Relaxed structures: ZrNbN

Films of ZrNbN with (100) faces were cut to different thicknesses. Each has the bulk's composition, and bare surfaces. Indices refer to the conventional cell of the ordered crystal (P4/nmm). The in-plane lattice was held at the bulk's, and all atoms relaxed.

ZrNbN (P4/nmm), relaxed in r2SCAN+rVV10:
{"group": "P4/nmm", "origin": 2, "cell": {"a": 3.317, "c": 7.83}, "sites": [["N", "2c", 0.25, 0.25, 0.1379], ["Nb", "2c", 0.25, 0.25, 0.4138], ["Zr", "2c", 0.25, 0.25, 0.8549]]}

The (100) surface of ZrNbN (P4/nmm), 4.9 Å film, relaxed in r2SCAN:
9
Lattice="3.3259 0 0 0 7.8416 0 0 0 16.2899" pbc="T T F"
Nb 0 3.127 6.509
N 0 1.122 6.602
Zr 0 6.821 6.69
Zr 1.663 1.198 8.145
Nb 1.663 4.472 8.145
N 1.663 6.765 8.145
Zr 0 6.821 9.6
N 0 1.122 9.688
Nb 0 3.127 9.781

The (100) surface of ZrNbN (P4/nmm), 4.9 Å film, relaxed in PBEsol:
9
Lattice="3.2916 0 0 0 7.8216 0 0 0 16.2899" pbc="T T F"
Nb 0 3.118 6.534
N 0 1.121 6.606
Zr 0 6.808 6.696
Zr 1.646 1.18 8.145
Nb 1.646 4.469 8.145
N 1.646 6.741 8.145
Zr 0 6.808 9.593
N 0 1.121 9.684
Nb 0 3.118 9.756

The (100) surface of ZrNbN (P4/nmm), 4.9 Å film, relaxed in r2SCAN+rVV10:
9
Lattice="3.3165 0 0 0 7.8305 0 0 0 16.2899" pbc="T T F"
Nb 0 3.124 6.506
N 0 1.12 6.602
Zr 0 6.809 6.687
Zr 1.658 1.196 8.145
Nb 1.658 4.468 8.145
N 1.658 6.755 8.145
Zr 0 6.809 9.603
N 0 1.12 9.688
Nb 0 3.124 9.784

The (100) surface of ZrNbN (P4/nmm), 6.6 Å film, relaxed in r2SCAN:
12
Lattice="3.3259 0 0 0 7.8416 0 0 0 17.9348" pbc="T T F"
Nb 0 3.133 6.436
N 0 1.151 6.671
Zr 0 6.867 6.65
Nb 1.663 4.546 8.049
N 1.663 6.79 8.067
Zr 1.663 1.217 8.234
Zr 0 6.625 9.7
N 0 1.052 9.868
Nb 0 3.295 9.886
Zr 1.663 0.975 11.285
N 1.663 6.691 11.264
Nb 1.663 4.709 11.499

The (100) surface of ZrNbN (P4/nmm), 6.6 Å film, relaxed in PBEsol:
12
Lattice="3.2916 0 0 0 7.8216 0 0 0 17.9348" pbc="T T F"
Nb 0 3.108 6.463
N 0 1.142 6.671
Zr 0 6.839 6.664
Nb 1.646 4.542 8.082
N 1.646 6.755 8.085
Zr 1.646 1.189 8.241
Zr 0 6.633 9.694
N 0 1.066 9.85
Nb 0 3.279 9.852
Zr 1.646 0.983 11.27
N 1.646 6.679 11.264
Nb 1.646 4.714 11.472

The (100) surface of ZrNbN (P4/nmm), 6.6 Å film, relaxed in r2SCAN+rVV10:
12
Lattice="3.3165 0 0 0 7.8305 0 0 0 17.9348" pbc="T T F"
Nb 0 3.126 6.433
Zr 0 6.853 6.645
N 0 1.149 6.672
Nb 1.658 4.54 8.054
N 1.658 6.778 8.071
Zr 1.658 1.213 8.238
Zr 0 6.617 9.697
N 0 1.053 9.863
Nb 0 3.291 9.881
Zr 1.658 0.977 11.289
N 1.658 6.682 11.263
Nb 1.658 4.704 11.502

The (100) surface of ZrNbN (P4/nmm), 8.2 Å film, relaxed in r2SCAN:
15
Lattice="3.3259 0 0 0 7.8416 0 0 0 19.5797" pbc="T T F"
Nb 0 3.134 6.396
N 0 1.126 6.682
Zr 0 6.815 6.7
Nb 1.663 4.513 8.008
N 1.663 6.764 8.11
Zr 1.663 1.197 8.157
N 0 1.085 9.79
Nb 0 3.245 9.79
Zr 0 6.67 9.79
Zr 1.663 1.197 11.422
N 1.663 6.764 11.469
Nb 1.663 4.513 11.572
N 0 1.126 12.897
Zr 0 6.815 12.879
Nb 0 3.134 13.184

The (100) surface of ZrNbN (P4/nmm), 8.2 Å film, relaxed in PBEsol:
15
Lattice="3.2916 0 0 0 7.8216 0 0 0 19.5797" pbc="T T F"
Nb 0 3.121 6.44
N 0 1.127 6.69
Zr 0 6.802 6.729
Nb 1.646 4.513 8.04
N 1.646 6.738 8.131
Zr 1.646 1.178 8.174
N 0 1.091 9.79
Nb 0 3.229 9.79
Zr 0 6.672 9.79
Zr 1.646 1.178 11.406
N 1.646 6.738 11.449
Nb 1.646 4.513 11.539
N 0 1.127 12.889
Zr 0 6.802 12.851
Nb 0 3.121 13.14

The (100) surface of ZrNbN (P4/nmm), 8.2 Å film, relaxed in r2SCAN+rVV10:
15
Lattice="3.3165 0 0 0 7.8305 0 0 0 19.5797" pbc="T T F"
Nb 0 3.13 6.397
N 0 1.125 6.684
Zr 0 6.803 6.698
Nb 1.658 4.509 8.013
N 1.658 6.755 8.114
Zr 1.658 1.195 8.162
N 0 1.082 9.79
Nb 0 3.243 9.79
Zr 0 6.658 9.79
Zr 1.658 1.195 11.418
N 1.658 6.755 11.466
Nb 1.658 4.509 11.567
N 0 1.125 12.895
Zr 0 6.803 12.882
Nb 0 3.13 13.183
